Relaxed structures from a DFT study of gaseous AcOMe; name: methyl acetate

They can include metastable forms and fragments. An ion may have rearranged or come apart. Learned potentials proposed many of the starting structures.

The cation of the molecule with SMILES COC(C)=O (3 C, 6 H and 2 O atoms, charge +1, doublet), relaxed in ωB97X-D3(BJ):
11
pbc="F F F"
C 1.899 0.207 0.203
O 0.453 0.447 0.438
C -0.405 -0.217 -0.214
C -1.872 -0.01 -0.009
O -0.091 -1.09 -1.073
H 2.116 -0.832 0.449
H 2.12 0.443 -0.837
H 2.395 0.891 0.883
H -2.074 -0.208 1.047
H -2.078 1.038 -0.244
H -2.463 -0.669 -0.644

The anion of the molecule with SMILES COC(C)=O (3 C, 6 H and 2 O atoms, charge -1, doublet), relaxed in ωB97X-D3(BJ):
11
pbc="F F F"
C 2.998 0.097 -0.135
O -0.45 -1.352 -0.178
C -0.864 -0.171 -0.156
C -2.355 0.026 0.226
O -0.216 0.883 -0.377
H 3.355 -0.921 -0.037
H 3.722 0.905 -0.11
H 1.934 0.296 -0.252
H -2.414 0.202 1.306
H -2.771 0.902 -0.279
H -2.94 -0.867 -0.008

The neutral form of the molecule with SMILES CO[C]=O (2 C, 3 H and 2 O atoms, doublet), relaxed in ωB97X-D3(BJ):
7
pbc="F F F"
C -0.696 -0.12 0.251
O 0.379 -0.849 -0.403
C 1.464 -0.146 -0.644
O 1.714 0.99 -0.415
H -1.501 -0.839 0.376
H -0.351 0.252 1.216
H -1.009 0.712 -0.381

The anion of the molecule with SMILES CO[C]=O (2 C, 3 H and 2 O atoms, charge -1, singlet), relaxed in ωB97X-D3(BJ):
7
pbc="F F F"
C -0.664 -0.172 0.225
O 0.384 -0.878 -0.393
C 1.634 -0.078 -0.689
O 1.53 1.082 -0.335
H -1.497 -0.871 0.379
H -0.369 0.246 1.199
H -1.017 0.671 -0.385

The neutral form of the molecule with SMILES [CH2]C(=O)OC (3 C, 5 H and 2 O atoms, doublet), relaxed in ωB97X-D3(BJ):
10
pbc="F F F"
C 1.977 -0.208 -0.062
C 0.612 0.194 -0.335
O 0.283 0.959 -1.218
O -0.268 -0.385 0.512
C -1.636 -0.028 0.295
H 2.202 -0.896 0.74
H 2.761 0.201 -0.683
H -1.773 1.048 0.418
H -1.951 -0.312 -0.71
H -2.207 -0.574 1.044

The cation of the molecule with SMILES [CH2]C(=O)OC (3 C, 5 H and 2 O atoms, charge +1, singlet), relaxed in ωB97X-D3(BJ):
10
pbc="F F F"
C 1.922 -0.093 0.5
C 0.581 -0.016 0.031
O 0.576 -0.132 1.29
O -0.248 0.088 -0.884
C -1.71 0.093 -0.566
H 2.482 0.82 0.677
H 2.436 -1.049 0.504
H -2.132 -0.68 -1.201
H -2.058 1.084 -0.844
H -1.848 -0.116 0.493

The anion of the molecule with SMILES [CH2]C(=O)OC (3 C, 5 H and 2 O atoms, charge -1, singlet), relaxed in ωB97X-D3(BJ):
10
pbc="F F F"
C 1.966 -0.211 -0.072
C 0.678 0.205 -0.336
O 0.228 0.993 -1.192
O -0.28 -0.394 0.55
C -1.61 -0.031 0.293
H 2.169 -0.913 0.726
H 2.777 0.179 -0.673
H -1.77 1.05 0.378
H -1.935 -0.329 -0.712
H -2.222 -0.549 1.04
